Relaxed surfaces of SrAg2Sn2 (I4/mmm)

Miller indices refer to the conventional cell with roughly a = 4.7 Å, c = 11.5 Å. A slab's termination, or an adsorbate's site, needn't be the most stable one. Unless it was free, the lattice is the bulk crystal's, which may come from another functional.

A (103) slab (10 Ag, 10 Sn and 5 Sr atoms), relaxed in r2SCAN with the first 7 atoms held:
25
Lattice="4.6977 0 0 -2.3488 9.1366 0 0 0 28.8561" pbc="T T F"
Ag 2.349 5.553 12.185
Ag 0 3.741 13.681
Sn 0 0.977 14.021
Sr 0 7.404 14.428
Sn 2.349 4.694 14.835
Ag 2.349 1.93 15.176
Ag 0 0.118 16.671
Ag 2.342 1.925 8.265
Sn -0.007 3.245 8.436
Sn -0.007 8.282 8.409
Sr 2.345 5.789 8.76
Ag -0.007 0.442 9.022
Sn 0.001 4.444 11.023
Ag 0 7.177 11.011
Sr 2.349 1.905 11.505
Sn 2.348 8.411 11.675
Sn 2.35 6.397 17.181
Sr 0 3.766 17.351
Sn 2.348 1.227 17.833
Ag 0 7.631 17.845
Ag 2.356 5.229 19.835
Sr 2.353 9.019 20.096
Sn 2.356 2.426 20.42
Sn 0.007 6.525 20.447
Ag 0.006 3.747 20.591

A (112) slab (10 Ag, 10 Sn and 5 Sr atoms), relaxed in r2SCAN:
25
Lattice="6.6436 0 0 0 6.6975 0 0 0 28.3372" pbc="T T F"
Sn 0 3.793 7.328
Sr 3.322 4.938 8.479
Ag 1.422 1.831 8.699
Ag 5.221 1.831 8.699
Sn 0 6.074 8.932
Sn 3.322 2.138 10.631
Ag 1.558 0.034 11.196
Ag 5.086 0.034 11.196
Sr 0 3.483 11.375
Sn 3.322 4.666 11.922
Sn 0 0.516 13.468
Sr 3.322 1.755 14.169
Ag 1.717 5.104 14.169
Ag 4.926 5.104 14.169
Sn 0 2.994 14.869
Sn 3.322 5.542 16.415
Sr 0 0.027 16.962
Ag 1.558 3.476 17.141
Ag 5.086 3.476 17.141
Sn 3.322 1.372 17.706
Sn 0 4.134 19.405
Ag 1.422 1.679 19.638
Ag 5.221 1.679 19.638
Sr 3.322 5.27 19.858
Sn 0 6.415 21.009

A (101) slab (16 Ag, 16 Sn and 8 Sr atoms), relaxed in r2SCAN:
40
Lattice="4.6977 0 0 0 12.5443 0 0 0 32.8234" pbc="T T F"
Sr 0 0.258 8.221
Sn 0 3.962 8.962
Sn 2.349 10.471 8.999
Ag 2.349 2.638 9.276
Ag 0 9.12 9.3
Sn 0 6.498 10.201
Sn 2.349 0.28 10.705
Ag 2.349 8.064 10.711
Ag 0 1.896 11.043
Sr 2.349 4.507 12.078
Sr 0 10.762 12.156
Ag 0 7.16 12.925
Ag 2.349 0.926 13.392
Sn 2.349 8.497 13.572
Sn 0 2.347 13.801
Sn 0 5 14.707
Sn 2.349 11.081 14.789
Ag 0 12.539 15.333
Ag 2.349 6.325 15.372
Sr 0 8.908 16.346
Sr 2.349 2.871 16.477
Ag 0 5.455 17.452
Ag 2.349 11.785 17.49
Sn 0 0.698 18.035
Sn 2.349 6.779 18.116
Sn 2.349 9.432 19.022
Sn 0 3.282 19.252
Ag 0 10.853 19.432
Ag 2.349 4.619 19.898
Sr 2.349 1.018 20.667
Sr 0 7.272 20.746
Ag 2.349 9.884 21.78
Ag 0 3.715 22.112
Sn 0 11.499 22.119
Sn 2.349 5.281 22.622
Ag 2.349 2.659 23.523
Ag 0 9.141 23.548
Sn 0 1.308 23.824
Sn 2.349 7.817 23.862
Sr 2.349 11.521 24.602

A (104) slab (18 Ag, 18 Sn and 9 Sr atoms), relaxed in r2SCAN with the first 20 atoms held:
45
Lattice="4.6977 0 0 0 22.0994 0 0 0 26.5996" pbc="T T F"
Ag 2.349 0.597 11.445
Sr 0 6.122 11.445
Sn 2.349 8.862 11.409
Ag 2.349 11.647 11.445
Sn 2.349 3.382 11.482
Sn 0 17.914 12.645
Ag 0 9.65 12.682
Sn 0 12.435 12.718
Sr 2.349 15.174 12.682
Ag 0 20.699 12.682
Sr 0 2.128 13.918
Sn 2.349 4.867 13.881
Ag 2.349 7.652 13.918
Ag 2.349 18.702 13.918
Sn 2.349 21.487 13.955
Sn 0 13.92 15.118
Ag 0 5.655 15.154
Sn 0 8.44 15.191
Sr 2.349 11.18 15.154
Ag 0 16.705 15.154
Ag 0 6.59 8.322
Sn 0 3.77 8.465
Sn 2.349 7.891 8.66
Sn 2.349 12.859 8.967
Ag 2.349 5.102 9.1
Sr 0 10.351 9.211
Ag 2.349 15.547 9.469
Sn 0 16.765 9.986
Ag 0 13.883 10.145
Sn 0 21.655 10.055
Sr 2.349 19.235 10.395
Ag 0 2.177 10.649
Ag 2.349 15.014 16.09
Sr 0 20.159 16.198
Sn 2.349 0.627 16.543
Ag 2.349 3.502 16.465
Sn 2.349 17.73 16.642
Ag 0 1.829 17.137
Sr 2.349 7.01 17.411
Ag 0 12.353 17.648
Sn 0 4.512 17.685
Sn 0 9.494 17.879
Ag 2.349 10.764 18.3
Sr 0 15.929 18.364
Sn 2.349 13.526 18.536
